Relaxed structures from a DFT study of an adlayer of atomic Cl on Al/Co-terminated CoAl(110)

They can include metastable forms and reference structures, such as a clean host or a free molecule. Learned potentials proposed many of the starting structures, and made any amorphous part.

A slab (Al32Cl6Co32), relaxed in rev-vdW-DF2 with the first 32 atoms held:
70
Lattice="9.8332 0 0 -3.2777 9.2708 0 0 0 22.5" pbc="T T F"
Al 0 0 6
Co 2.458 0 6
Al 4.917 0 6
Co 7.375 0 6
Co -0.819 2.318 6
Al 1.639 2.318 6
Co 4.097 2.318 6
Al 6.555 2.318 6
Al -1.639 4.635 6
Co 0.819 4.635 6
Al 3.278 4.635 6
Co 5.736 4.635 6
Co -2.458 6.953 6
Al 0 6.953 6
Co 2.458 6.953 6
Al 4.917 6.953 6
Co 0.819 1.159 8.007
Al 3.278 1.159 8.007
Co 5.736 1.159 8.007
Al 8.194 1.159 8.007
Al 0 3.477 8.007
Co 2.458 3.477 8.007
Al 4.917 3.477 8.007
Co 7.375 3.477 8.007
Co -0.819 5.794 8.007
Al 1.639 5.794 8.007
Co 4.097 5.794 8.007
Al 6.555 5.794 8.007
Al -1.639 8.112 8.007
Co 0.819 8.112 8.007
Al 3.278 8.112 8.007
Co 5.736 8.112 8.007
Co 2.459 0.021 10.014
Co -0.817 2.324 10.05
Al 1.633 2.333 10.03
Co 4.091 2.314 9.996
Al 6.558 2.296 9.996
Al -1.632 4.628 10.015
Al 3.272 4.631 9.963
Co 5.734 4.623 9.997
Co -2.441 6.945 10.01
Al 4.931 6.94 10.007
Al 0.007 6.968 10.027
Co 2.456 6.955 10.006
Al -3.271 9.262 10.035
Al 1.642 9.27 9.976
Co 4.111 9.254 10.023
Co 0.82 4.64 10.051
Co 5.793 1.032 11.899
Co 7.441 3.373 11.903
Co 2.573 3.523 11.933
Co 4.131 5.668 11.873
Co 0.943 8.157 11.947
Co 0.904 1.106 11.965
Co -0.853 5.81 11.963
Co 5.831 7.983 11.97
Al 8.236 1.102 12.125
Al 3.261 1.22 12.086
Al 5 3.383 12.054
Al 6.567 5.713 12.083
Al 1.606 5.859 12.087
Al 3.37 8.026 12.085
Al -1.573 8.102 12.081
Al 0.053 3.46 12.206
Cl 4.592 0.29 13.816
Cl 3.001 4.885 13.782
Cl 0.066 1.712 14.004
Cl 6.416 3.792 13.958
Cl -0.262 5.138 14.035
Cl 4.739 8.191 14.003

A slab (Al32Cl7Co32), relaxed in rev-vdW-DF2 with the first 32 atoms held:
71
Lattice="9.8332 0 0 -3.2777 9.2708 0 0 0 22.5" pbc="T T F"
Al 0 0 6
Co 2.458 0 6
Al 4.917 0 6
Co 7.375 0 6
Co -0.819 2.318 6
Al 1.639 2.318 6
Co 4.097 2.318 6
Al 6.555 2.318 6
Al -1.639 4.635 6
Co 0.819 4.635 6
Al 3.278 4.635 6
Co 5.736 4.635 6
Co -2.458 6.953 6
Al 0 6.953 6
Co 2.458 6.953 6
Al 4.917 6.953 6
Co 0.819 1.159 8.007
Al 3.278 1.159 8.007
Co 5.736 1.159 8.007
Al 8.194 1.159 8.007
Al 0 3.477 8.007
Co 2.458 3.477 8.007
Al 4.917 3.477 8.007
Co 7.375 3.477 8.007
Co -0.819 5.794 8.007
Al 1.639 5.794 8.007
Co 4.097 5.794 8.007
Al 6.555 5.794 8.007
Al -1.639 8.112 8.007
Co 0.819 8.112 8.007
Al 3.278 8.112 8.007
Co 5.736 8.112 8.007
Co 2.448 0.009 10.006
Al 1.63 2.318 9.988
Co 4.111 2.31 10.029
Al 6.545 2.311 10.008
Co 8.992 2.332 10.039
Al -1.638 4.638 10.011
Co 0.837 4.631 10.038
Al 3.275 4.635 9.978
Co 5.717 4.644 10.032
Co -2.437 6.942 10.041
Al 0.013 6.963 10.019
Co 2.446 6.962 10.04
Al 4.925 6.951 9.989
Al 1.639 9.268 9.982
Co 4.106 9.256 10.006
Al 6.553 9.27 9.99
Co 0.831 1.129 11.892
Co 5.706 1.095 11.923
Co 7.386 3.439 11.914
Co 2.399 3.522 11.863
Co 4.132 5.746 11.867
Co -0.844 5.838 11.921
Co 5.701 8.145 11.895
Co 0.824 8.212 11.948
Al 3.223 1.209 12.082
Al 8.166 1.152 12.114
Al -1.623 8.124 12.13
Al 3.324 8.069 12.109
Al -0.012 3.489 12.165
Al 4.914 3.455 12.17
Al 1.626 5.82 12.192
Al 6.552 5.79 12.155
Cl 1.805 9.173 13.833
Cl 3.167 2.804 13.939
Cl -0.096 1.701 13.952
Cl 6.54 3.9 14.007
Cl -0.04 5.323 14.015
Cl 3.358 6.252 13.961
Cl 6.604 7.54 13.954

A slab (Al32Cl7Co32), relaxed in rev-vdW-DF2 with the first 32 atoms held:
71
Lattice="9.8332 0 0 -3.2777 9.2708 0 0 0 22.5" pbc="T T F"
Al 0 0 6
Co 2.458 0 6
Al 4.917 0 6
Co 7.375 0 6
Co -0.819 2.318 6
Al 1.639 2.318 6
Co 4.097 2.318 6
Al 6.555 2.318 6
Al -1.639 4.635 6
Co 0.819 4.635 6
Al 3.278 4.635 6
Co 5.736 4.635 6
Co -2.458 6.953 6
Al 0 6.953 6
Co 2.458 6.953 6
Al 4.917 6.953 6
Co 0.819 1.159 8.007
Al 3.278 1.159 8.007
Co 5.736 1.159 8.007
Al 8.194 1.159 8.007
Al 0 3.477 8.007
Co 2.458 3.477 8.007
Al 4.917 3.477 8.007
Co 7.375 3.477 8.007
Co -0.819 5.794 8.007
Al 1.639 5.794 8.007
Co 4.097 5.794 8.007
Al 6.555 5.794 8.007
Al -1.639 8.112 8.007
Co 0.819 8.112 8.007
Al 3.278 8.112 8.007
Co 5.736 8.112 8.007
Co 7.354 0.014 10.022
Al 9.828 0.009 9.988
Co -0.802 2.308 10.003
Al 1.658 2.314 9.987
Co 4.085 2.325 10.036
Al 6.552 2.321 10.002
Al -1.625 4.643 10.002
Co 0.811 4.643 10.031
Al 3.288 4.644 9.999
Co 5.748 4.625 10.033
Al -0.011 6.939 10.014
Co 2.459 6.946 10.012
Al 4.916 6.96 9.995
Co 7.366 6.957 10.015
Co -0.807 9.258 10.03
Al 1.632 9.263 10.024
Co 0.829 1.196 11.9
Co 5.784 1.154 11.94
Co 2.537 3.475 11.895
Co 7.395 3.518 11.899
Co 4.105 5.851 11.917
Co 5.777 8.117 11.902
Al 0.068 3.426 12.045
Co -0.828 5.778 12.033
Co 0.834 8.006 11.962
Al 3.319 1.129 12.123
Al 8.214 1.167 12.085
Al 1.686 5.765 12.097
Al 6.549 5.82 12.084
Al -1.691 8.136 12.052
Al 3.265 8.126 12.099
Al 4.941 3.478 12.171
Cl -1.316 4.082 13.833
Cl -0.313 7.35 13.828
Cl 1.797 1.09 13.962
Cl 5.306 1.966 14.032
Cl 2.026 4.418 13.973
Cl 5.165 5.524 13.973
Cl 5.056 8.928 13.958

A slab (Al32Cl7Co32), relaxed in rev-vdW-DF2 with the first 32 atoms held:
71
Lattice="9.8332 0 0 -3.2777 9.2708 0 0 0 22.5" pbc="T T F"
Al 0 0 6
Co 2.458 0 6
Al 4.917 0 6
Co 7.375 0 6
Co -0.819 2.318 6
Al 1.639 2.318 6
Co 4.097 2.318 6
Al 6.555 2.318 6
Al -1.639 4.635 6
Co 0.819 4.635 6
Al 3.278 4.635 6
Co 5.736 4.635 6
Co -2.458 6.953 6
Al 0 6.953 6
Co 2.458 6.953 6
Al 4.917 6.953 6
Co 0.819 1.159 8.007
Al 3.278 1.159 8.007
Co 5.736 1.159 8.007
Al 8.194 1.159 8.007
Al 0 3.477 8.007
Co 2.458 3.477 8.007
Al 4.917 3.477 8.007
Co 7.375 3.477 8.007
Co -0.819 5.794 8.007
Al 1.639 5.794 8.007
Co 4.097 5.794 8.007
Al 6.555 5.794 8.007
Al -1.639 8.112 8.007
Co 0.819 8.112 8.007
Al 3.278 8.112 8.007
Co 5.736 8.112 8.007
Al 0.006 0.008 9.995
Co 2.46 0.008 10.013
Al 1.64 2.318 10.008
Co 4.099 2.307 10.038
Al 6.555 2.31 10.032
Co 9.007 2.323 10.042
Al -1.632 4.636 10.004
Co 0.83 4.63 10.014
Al 3.287 4.627 9.993
Co 5.734 4.642 10.033
Co -2.449 6.944 10.02
Al 0.005 6.948 9.959
Al 4.918 6.947 9.983
Co 2.457 6.951 10.018
Al 1.639 9.263 10.018
Co 4.103 9.264 10.022
Co 0.887 1.107 11.92
Co 2.576 3.404 11.905
Co 7.474 3.447 11.928
Co -0.726 5.818 11.88
Co 4.193 5.753 11.886
Co 0.798 8.007 11.9
Co 5.722 8.111 11.865
Co 5.792 1.049 11.966
Al 0.05 3.478 12.132
Al 4.98 3.45 12.127
Al 1.73 5.72 12.091
Al -1.646 8.111 12.078
Al 3.286 8.073 12.125
Al 3.297 1.115 12.171
Al 8.203 1.138 12.156
Al 6.632 5.77 12.155
Cl 0.1 6.88 13.799
Cl 1.704 3.984 13.925
Cl 6.683 7.508 13.912
Cl 4.755 1.173 14.027
Cl -0.189 1.44 13.978
Cl 6.615 4.022 13.979
Cl 3.552 6.624 13.953

A slab (Al32Cl7Co32), relaxed in rev-vdW-DF2 with the first 32 atoms held:
71
Lattice="9.8332 0 0 -3.2777 9.2708 0 0 0 22.5" pbc="T T F"
Al 0 0 6
Co 2.458 0 6
Al 4.917 0 6
Co 7.375 0 6
Co -0.819 2.318 6
Al 1.639 2.318 6
Co 4.097 2.318 6
Al 6.555 2.318 6
Al -1.639 4.635 6
Co 0.819 4.635 6
Al 3.278 4.635 6
Co 5.736 4.635 6
Co -2.458 6.953 6
Al 0 6.953 6
Co 2.458 6.953 6
Al 4.917 6.953 6
Co 0.819 1.159 8.007
Al 3.278 1.159 8.007
Co 5.736 1.159 8.007
Al 8.194 1.159 8.007
Al 0 3.477 8.007
Co 2.458 3.477 8.007
Al 4.917 3.477 8.007
Co 7.375 3.477 8.007
Co -0.819 5.794 8.007
Al 1.639 5.794 8.007
Co 4.097 5.794 8.007
Al 6.555 5.794 8.007
Al -1.639 8.112 8.007
Co 0.819 8.112 8.007
Al 3.278 8.112 8.007
Co 5.736 8.112 8.007
Co 7.354 0.015 10.04
Co -0.802 2.313 10.042
Al 1.635 2.316 9.98
Co 4.078 2.326 10.03
Al 6.557 2.319 10.011
Al -1.626 4.645 10.021
Co 0.807 4.644 10.039
Al 3.286 4.631 9.989
Co 5.759 4.624 10.04
Al 0 6.95 9.982
Co 2.469 6.939 10.006
Al 4.914 6.951 9.99
Co 7.365 6.961 10.007
Co -0.805 9.264 10.029
Al 1.628 9.265 10.006
Al 6.546 9.27 9.99
Co 5.742 1.122 11.912
Co 0.757 1.198 11.867
Co 2.486 3.428 11.87
Co 7.347 3.517 11.925
Co 4.059 5.824 11.895
Co 0.784 8.056 11.916
Co 5.741 8.078 11.895
Co -0.817 5.896 11.951
Al 4.909 3.472 12.143
Al 1.687 5.753 12.098
Al 6.57 5.804 12.13
Al 3.247 8.105 12.113
Al -1.695 8.159 12.084
Al 3.269 1.141 12.172
Al 8.179 1.17 12.175
Al -0.016 3.504 12.191
Cl 0.232 6.817 13.824
Cl 1.496 0.435 13.945
Cl 4.867 1.509 14.009
Cl 8.11 2.945 14.017
Cl 1.681 3.853 13.966
Cl 4.94 5.182 13.952
Cl 4.795 8.61 13.956

A slab (Al32Cl8Co32), relaxed in rev-vdW-DF2 with the first 32 atoms held:
72
Lattice="9.8332 0 0 -3.2777 9.2708 0 0 0 22.5" pbc="T T F"
Al 0 0 6
Co 2.458 0 6
Al 4.917 0 6
Co 7.375 0 6
Co -0.819 2.318 6
Al 1.639 2.318 6
Co 4.097 2.318 6
Al 6.555 2.318 6
Al -1.639 4.635 6
Co 0.819 4.635 6
Al 3.278 4.635 6
Co 5.736 4.635 6
Co -2.458 6.953 6
Al 0 6.953 6
Co 2.458 6.953 6
Al 4.917 6.953 6
Co 0.819 1.159 8.007
Al 3.278 1.159 8.007
Co 5.736 1.159 8.007
Al 8.194 1.159 8.007
Al 0 3.477 8.007
Co 2.458 3.477 8.007
Al 4.917 3.477 8.007
Co 7.375 3.477 8.007
Co -0.819 5.794 8.007
Al 1.639 5.794 8.007
Co 4.097 5.794 8.007
Al 6.555 5.794 8.007
Al -1.639 8.112 8.007
Co 0.819 8.112 8.007
Al 3.278 8.112 8.007
Co 5.736 8.112 8.007
Al 0 0 9.983
Co 2.436 0.016 10.042
Al 4.916 0 9.983
Al 1.639 2.318 9.983
Co 4.119 2.302 10.041
Al 6.555 2.317 9.983
Co 8.991 2.333 10.041
Al -1.639 4.636 9.983
Co 0.841 4.62 10.042
Al 3.277 4.635 9.983
Co 5.714 4.651 10.041
Co -2.436 6.938 10.042
Al -0.001 6.953 9.984
Co 2.436 6.969 10.042
Al 4.916 6.953 9.983
Co 4.119 9.255 10.042
Co 0.854 1.133 11.868
Co 5.7 1.183 11.869
Co 2.422 3.501 11.869
Co 7.41 3.451 11.868
Co -0.855 5.818 11.87
Co 4.132 5.768 11.868
Co 0.854 8.086 11.869
Co 5.701 8.136 11.87
Al 3.277 1.159 12.182
Al 8.195 1.159 12.184
Al 0 3.476 12.182
Al 4.916 3.476 12.182
Al 1.639 5.794 12.183
Al 6.555 5.793 12.183
Al -1.639 8.112 12.185
Al 3.277 8.112 12.183
Cl 6.511 0.599 13.966
Cl 0.035 1.703 13.964
Cl 3.234 2.917 13.964
Cl 6.59 4.02 13.964
Cl -0.045 5.236 13.966
Cl 3.313 6.337 13.965
Cl 6.512 7.554 13.966
Cl 0.035 8.655 13.965

A slab (Al32Cl8Co32), relaxed in rev-vdW-DF2 with the first 32 atoms held:
72
Lattice="9.8332 0 0 -3.2777 9.2708 0 0 0 22.5" pbc="T T F"
Al 0 0 6
Co 2.458 0 6
Al 4.917 0 6
Co 7.375 0 6
Co -0.819 2.318 6
Al 1.639 2.318 6
Co 4.097 2.318 6
Al 6.555 2.318 6
Al -1.639 4.635 6
Co 0.819 4.635 6
Al 3.278 4.635 6
Co 5.736 4.635 6
Co -2.458 6.953 6
Al 0 6.953 6
Co 2.458 6.953 6
Al 4.917 6.953 6
Co 0.819 1.159 8.007
Al 3.278 1.159 8.007
Co 5.736 1.159 8.007
Al 8.194 1.159 8.007
Al 0 3.477 8.007
Co 2.458 3.477 8.007
Al 4.917 3.477 8.007
Co 7.375 3.477 8.007
Co -0.819 5.794 8.007
Al 1.639 5.794 8.007
Co 4.097 5.794 8.007
Al 6.555 5.794 8.007
Al -1.639 8.112 8.007
Co 0.819 8.112 8.007
Al 3.278 8.112 8.007
Co 5.736 8.112 8.007
Al 0 0.001 9.984
Al 4.917 0.001 9.985
Co 7.353 0.016 10.041
Co -0.797 2.302 10.042
Al 1.639 2.318 9.984
Co 4.075 2.334 10.042
Al 6.556 2.318 9.984
Al -1.638 4.636 9.985
Al 3.278 4.636 9.984
Co 5.758 4.62 10.041
Co 0.797 4.651 10.041
Co 2.481 6.938 10.042
Al 0 6.954 9.985
Al 4.917 6.954 9.984
Co 7.353 6.969 10.042
Co -0.797 9.255 10.041
Co 5.772 1.136 11.869
Co 0.786 1.185 11.869
Co 2.494 3.454 11.869
Co 7.341 3.502 11.869
Co -0.783 5.771 11.869
Co 4.063 5.821 11.869
Co 0.786 8.138 11.869
Co 5.772 8.089 11.869
Al 3.28 1.16 12.182
Al 8.195 1.161 12.182
Al 0.002 3.478 12.182
Al 4.917 3.478 12.182
Al 1.639 5.796 12.182
Al 6.557 5.795 12.182
Al -1.638 8.114 12.182
Al 3.279 8.114 12.182
Cl 1.608 0.618 13.965
Cl 4.963 1.722 13.965
Cl 8.163 2.935 13.965
Cl 1.685 4.04 13.965
Cl 4.886 5.253 13.965
Cl -1.592 6.357 13.965
Cl 1.608 7.572 13.965
Cl 4.963 8.675 13.965

A slab (Al32Cl8Co32), relaxed in rev-vdW-DF2 with the first 32 atoms held:
72
Lattice="9.8332 0 0 -3.2777 9.2708 0 0 0 22.5" pbc="T T F"
Al 0 0 6
Co 2.458 0 6
Al 4.917 0 6
Co 7.375 0 6
Co -0.819 2.318 6
Al 1.639 2.318 6
Co 4.097 2.318 6
Al 6.555 2.318 6
Al -1.639 4.635 6
Co 0.819 4.635 6
Al 3.278 4.635 6
Co 5.736 4.635 6
Co -2.458 6.953 6
Al 0 6.953 6
Co 2.458 6.953 6
Al 4.917 6.953 6
Co 0.819 1.159 8.007
Al 3.278 1.159 8.007
Co 5.736 1.159 8.007
Al 8.194 1.159 8.007
Al 0 3.477 8.007
Co 2.458 3.477 8.007
Al 4.917 3.477 8.007
Co 7.375 3.477 8.007
Co -0.819 5.794 8.007
Al 1.639 5.794 8.007
Co 4.097 5.794 8.007
Al 6.555 5.794 8.007
Al -1.639 8.112 8.007
Co 0.819 8.112 8.007
Al 3.278 8.112 8.007
Co 5.736 8.112 8.007
Co 2.45 0.001 10.013
Co 7.365 0.007 10.031
Al 1.642 2.302 9.973
Co 4.115 2.3 10.023
Al 6.539 2.33 10.033
Co 8.995 2.327 10.004
Al -1.628 4.622 9.998
Co 0.843 4.637 10.024
Co 5.745 4.636 10
Al 3.261 4.656 10.01
Al 0.002 6.94 10.01
Co -2.448 6.955 9.999
Co 2.443 6.954 10.042
Al 4.925 6.973 9.985
Al 1.641 9.267 10.043
Al 6.541 9.267 10.004
Co 0.806 1.127 11.908
Co 2.386 3.425 11.894
Co -0.852 5.754 11.929
Co 4.118 5.909 11.901
Al 8.159 1.196 11.988
Al 0.039 3.442 11.994
Co 7.373 3.491 12.032
Al 4.784 3.583 11.96
Al 6.592 5.794 11.977
Co 0.773 8.032 11.951
Al -1.665 8.095 12.048
Co 5.73 8.112 12.004
Al 3.285 1.112 12.059
Co 5.718 1.183 12.065
Al 3.242 8.115 12.06
Al 1.691 5.744 12.348
Cl 9.392 0.515 13.808
Cl 5.877 3.024 13.821
Cl -1 4.354 13.827
Cl 5.365 6.44 13.81
Cl 2.584 2.29 13.906
Cl -0.441 7.981 13.972
Cl 2.78 9.145 14.014
Cl 2.031 5.654 14.52

A slab (Al32Cl9Co32), relaxed in rev-vdW-DF2 with the first 32 atoms held:
73
Lattice="9.8332 0 0 -3.2777 9.2708 0 0 0 22.5" pbc="T T F"
Al 0 0 6
Co 2.458 0 6
Al 4.917 0 6
Co 7.375 0 6
Co -0.819 2.318 6
Al 1.639 2.318 6
Co 4.097 2.318 6
Al 6.555 2.318 6
Al -1.639 4.635 6
Co 0.819 4.635 6
Al 3.278 4.635 6
Co 5.736 4.635 6
Co -2.458 6.953 6
Al 0 6.953 6
Co 2.458 6.953 6
Al 4.917 6.953 6
Co 0.819 1.159 8.007
Al 3.278 1.159 8.007
Co 5.736 1.159 8.007
Al 8.194 1.159 8.007
Al 0 3.477 8.007
Co 2.458 3.477 8.007
Al 4.917 3.477 8.007
Co 7.375 3.477 8.007
Co -0.819 5.794 8.007
Al 1.639 5.794 8.007
Co 4.097 5.794 8.007
Al 6.555 5.794 8.007
Al -1.639 8.112 8.007
Co 0.819 8.112 8.007
Al 3.278 8.112 8.007
Co 5.736 8.112 8.007
Co 2.474 0 10.024
Al 4.916 0.004 9.972
Co 7.367 0.014 10.033
Al 9.817 0.004 10.007
Al 1.644 2.316 9.987
Co 4.094 2.315 10.039
Al 6.561 2.314 9.976
Co 9.007 2.308 10.024
Al -1.624 4.644 10.015
Co 0.814 4.649 10.041
Co 5.733 4.63 10.037
Al 3.301 4.656 9.978
Co -2.454 6.943 10.045
Al -0.014 6.937 10.007
Al 4.899 6.939 9.981
Co 2.466 6.951 10.023
Co 2.511 3.539 11.838
Co 0.761 8.15 11.843
Co 5.8 1.112 11.859
Co 0.789 1.209 11.897
Co 7.447 3.408 11.859
Co 5.685 8.044 11.872
Co 4.111 5.802 12.009
Al 0.031 3.426 12.071
Al 4.992 3.417 12.132
Al 6.574 5.74 12.094
Co -0.811 5.794 12.055
Al 1.637 5.839 12.091
Al 3.215 8.138 12.107
Al -1.681 8.2 12.058
Al 3.276 1.161 12.249
Al 8.217 1.134 12.488
Cl 3.408 4.301 13.775
Cl 4.748 7.267 13.79
Cl 4.935 1.453 13.932
Cl 6.649 4.14 13.885
Cl -1.768 6.99 13.948
Cl 1.542 7.511 13.91
Cl 1.66 1.093 13.991
Cl 0.124 4.582 13.996
Cl 8.222 1.192 14.673

A slab (Al32Cl9Co32), relaxed in rev-vdW-DF2 with the first 32 atoms held:
73
Lattice="9.8332 0 0 -3.2777 9.2708 0 0 0 22.5" pbc="T T F"
Al 0 0 6
Co 2.458 0 6
Al 4.917 0 6
Co 7.375 0 6
Co -0.819 2.318 6
Al 1.639 2.318 6
Co 4.097 2.318 6
Al 6.555 2.318 6
Al -1.639 4.635 6
Co 0.819 4.635 6
Al 3.278 4.635 6
Co 5.736 4.635 6
Co -2.458 6.953 6
Al 0 6.953 6
Co 2.458 6.953 6
Al 4.917 6.953 6
Co 0.819 1.159 8.007
Al 3.278 1.159 8.007
Co 5.736 1.159 8.007
Al 8.194 1.159 8.007
Al 0 3.477 8.007
Co 2.458 3.477 8.007
Al 4.917 3.477 8.007
Co 7.375 3.477 8.007
Co -0.819 5.794 8.007
Al 1.639 5.794 8.007
Co 4.097 5.794 8.007
Al 6.555 5.794 8.007
Al -1.639 8.112 8.007
Co 0.819 8.112 8.007
Al 3.278 8.112 8.007
Co 5.736 8.112 8.007
Al -0.001 0.004 9.972
Co 2.45 0.015 10.033
Al 4.901 0.004 10.007
Co 7.39 0.001 10.024
Al 1.644 2.314 9.976
Co 4.091 2.308 10.025
Al 6.561 2.317 9.987
Co 9.011 2.314 10.039
Co 0.816 4.63 10.037
Al 3.292 4.644 10.015
Co 5.73 4.649 10.042
Al -1.616 4.657 9.978
Al -0.018 6.939 9.981
Co 2.462 6.944 10.045
Al 4.902 6.938 10.008
Co -2.451 6.951 10.023
Co 7.426 3.541 11.839
Co 5.675 8.151 11.843
Co 0.88 1.114 11.86
Co 5.705 1.211 11.896
Co 2.529 3.408 11.859
Co 0.767 8.044 11.871
Co -0.806 5.804 12.006
Al 0.076 3.419 12.13
Al 4.947 3.427 12.074
Al 1.657 5.74 12.092
Co 4.104 5.795 12.056
Al 6.552 5.841 12.09
Al -1.705 8.14 12.108
Al 3.233 8.201 12.059
Al 8.191 1.161 12.254
Al 3.299 1.133 12.487
Cl -1.509 4.303 13.774
Cl -0.174 7.27 13.788
Cl 0.021 1.449 13.936
Cl 1.731 4.138 13.884
Cl 6.453 7.511 13.909
Cl 6.572 1.097 13.991
Cl 5.033 4.578 14.001
Cl 3.147 6.993 13.951
Cl 3.305 1.192 14.674

A slab (Al32Cl9Co32), relaxed in rev-vdW-DF2 with the first 32 atoms held:
73
Lattice="9.8332 0 0 -3.2777 9.2708 0 0 0 22.5" pbc="T T F"
Al 0 0 6
Co 2.458 0 6
Al 4.917 0 6
Co 7.375 0 6
Co -0.819 2.318 6
Al 1.639 2.318 6
Co 4.097 2.318 6
Al 6.555 2.318 6
Al -1.639 4.635 6
Co 0.819 4.635 6
Al 3.278 4.635 6
Co 5.736 4.635 6
Co -2.458 6.953 6
Al 0 6.953 6
Co 2.458 6.953 6
Al 4.917 6.953 6
Co 0.819 1.159 8.007
Al 3.278 1.159 8.007
Co 5.736 1.159 8.007
Al 8.194 1.159 8.007
Al 0 3.477 8.007
Co 2.458 3.477 8.007
Al 4.917 3.477 8.007
Co 7.375 3.477 8.007
Co -0.819 5.794 8.007
Al 1.639 5.794 8.007
Co 4.097 5.794 8.007
Al 6.555 5.794 8.007
Al -1.639 8.112 8.007
Co 0.819 8.112 8.007
Al 3.278 8.112 8.007
Co 5.736 8.112 8.007
Al 9.828 0.006 9.977
Al 1.632 2.32 9.977
Co 4.113 2.313 10.032
Al 6.547 2.315 9.972
Co 8.984 2.339 10.038
Al -1.639 4.645 9.972
Co 0.829 4.624 10.026
Al 3.281 4.63 9.986
Co 5.724 4.644 10.02
Co -2.448 6.939 10.032
Al 0.006 6.965 10.019
Al 4.923 6.951 9.986
Al 1.63 9.261 10.019
Co 4.111 9.266 10.026
Co 2.45 0.006 10.073
Co 2.446 6.962 10.056
Co 7.342 3.5 11.842
Co 0.778 1.188 11.866
Co 5.676 1.225 11.869
Co 2.366 3.52 11.862
Co -0.901 5.829 11.869
Co 4.1 5.792 11.887
Co 5.664 8.184 11.862
Co 0.754 8.158 12.032
Al 3.263 1.245 12.119
Al 1.605 5.763 12.109
Al -1.725 8.097 12.119
Al 3.296 8.154 12.109
Al 8.142 1.2 12.204
Al -0.057 3.512 12.204
Al 4.88 3.498 12.223
Al 6.523 5.822 12.222
Cl 1.924 7.33 13.841
Cl 3.164 2.87 13.92
Cl 6.544 7.648 13.92
Cl -0.475 9.027 13.92
Cl 6.559 0.803 13.958
Cl -0.01 1.745 13.969
Cl 6.76 3.91 13.964
Cl -0.21 5.136 13.958
Cl 4.306 5.646 14.058

A slab (Al32Cl9Co32), relaxed in rev-vdW-DF2 with the first 32 atoms held:
73
Lattice="9.8332 0 0 -3.2777 9.2708 0 0 0 22.5" pbc="T T F"
Al 0 0 6
Co 2.458 0 6
Al 4.917 0 6
Co 7.375 0 6
Co -0.819 2.318 6
Al 1.639 2.318 6
Co 4.097 2.318 6
Al 6.555 2.318 6
Al -1.639 4.635 6
Co 0.819 4.635 6
Al 3.278 4.635 6
Co 5.736 4.635 6
Co -2.458 6.953 6
Al 0 6.953 6
Co 2.458 6.953 6
Al 4.917 6.953 6
Co 0.819 1.159 8.007
Al 3.278 1.159 8.007
Co 5.736 1.159 8.007
Al 8.194 1.159 8.007
Al 0 3.477 8.007
Co 2.458 3.477 8.007
Al 4.917 3.477 8.007
Co 7.375 3.477 8.007
Co -0.819 5.794 8.007
Al 1.639 5.794 8.007
Co 4.097 5.794 8.007
Al 6.555 5.794 8.007
Al -1.639 8.112 8.007
Co 0.819 8.112 8.007
Al 3.278 8.112 8.007
Co 5.736 8.112 8.007
Al 4.908 0.014 10.004
Co 7.367 0.008 10.046
Al 1.653 2.313 9.985
Co 4.087 2.317 10.026
Al 6.576 2.33 9.982
Co 0.809 4.64 10.046
Al 3.275 4.637 9.965
Co 5.754 4.623 10.014
Al 8.189 4.612 9.982
Co -2.461 6.963 10.026
Al -0.016 6.956 10.004
Al 4.914 6.955 9.965
Al -3.269 9.259 9.985
Co 2.46 -0.001 10.057
Co -0.806 2.308 10.059
Co 2.459 6.953 10.058
Co 4.026 5.845 11.825
Co 0.967 1.055 11.86
Co 5.738 1.257 11.876
Co 2.51 3.481 11.856
Co -0.911 5.759 11.875
Co 5.75 8.061 11.856
Co 0.68 8.211 11.888
Co 7.382 3.471 12.006
Al 8.291 1.103 12.146
Al 0.084 3.404 12.146
Al 4.884 3.532 12.065
Al 6.493 5.807 12.065
Al 1.573 5.86 12.177
Al 3.194 8.152 12.178
Al 3.319 1.225 12.555
Al -1.687 8.051 12.555
Cl 6.682 2.003 13.764
Cl -1.3 4.622 13.764
Cl 0.118 1.656 13.882
Cl 1.909 4.309 13.899
Cl 5.034 5.132 13.887
Cl 1.528 7.612 13.929
Cl 4.77 8.353 13.899
Cl 3.514 1.46 14.712
Cl -1.843 7.79 14.712

A slab (Al32Cl10Co32), relaxed in rev-vdW-DF2 with the first 32 atoms held:
74
Lattice="9.8332 0 0 -3.2777 9.2708 0 0 0 22.5" pbc="T T F"
Al 0 0 6
Co 2.458 0 6
Al 4.917 0 6
Co 7.375 0 6
Co -0.819 2.318 6
Al 1.639 2.318 6
Co 4.097 2.318 6
Al 6.555 2.318 6
Al -1.639 4.635 6
Co 0.819 4.635 6
Al 3.278 4.635 6
Co 5.736 4.635 6
Co -2.458 6.953 6
Al 0 6.953 6
Co 2.458 6.953 6
Al 4.917 6.953 6
Co 0.819 1.159 8.007
Al 3.278 1.159 8.007
Co 5.736 1.159 8.007
Al 8.194 1.159 8.007
Al 0 3.477 8.007
Co 2.458 3.477 8.007
Al 4.917 3.477 8.007
Co 7.375 3.477 8.007
Co -0.819 5.794 8.007
Al 1.639 5.794 8.007
Co 4.097 5.794 8.007
Al 6.555 5.794 8.007
Al -1.639 8.112 8.007
Co 0.819 8.112 8.007
Al 3.278 8.112 8.007
Co 5.736 8.112 8.007
Al 4.919 0.002 10.026
Al 1.632 2.303 9.982
Co 4.108 2.314 10.026
Co 0.801 4.647 10.019
Al 3.265 4.644 9.965
Co 5.743 4.626 10.026
Al 8.193 4.632 10.026
Co -2.438 6.956 9.985
Al -0.013 6.962 10.004
Co 2.441 6.967 10.019
Al 4.927 6.965 9.982
Al -3.257 9.256 9.979
Co -0.816 9.251 9.985
Co 7.374 0.003 10.061
Al 6.563 2.313 10.056
Co 9.011 2.317 10.062
Co 2.482 3.466 11.837
Co 4.114 5.775 11.837
Co 0.873 1.069 11.888
Co -0.826 5.829 11.933
Co 0.785 8.106 11.933
Co 5.838 8.091 11.887
Al 3.243 1.11 12.008
Co 5.73 1.155 12.039
Al 4.888 3.497 12.045
Co 7.377 3.484 12.039
Al 6.59 5.843 12.008
Al 8.267 1.108 12.108
Al 0.058 3.48 12.099
Al 1.628 5.802 12.138
Al 3.294 8.057 12.099
Al -1.44 7.973 13.147
Cl 4.374 2.025 13.839
Cl 6.104 4.473 13.839
Cl 6.863 0.268 13.893
Cl 8.591 2.712 13.893
Cl 1.654 3.957 13.889
Cl 3.375 6.394 13.889
Cl 1.415 0.828 14.078
Cl 6.247 7.659 14.077
Cl -1.008 5.85 14.172
Cl 0.705 8.272 14.172
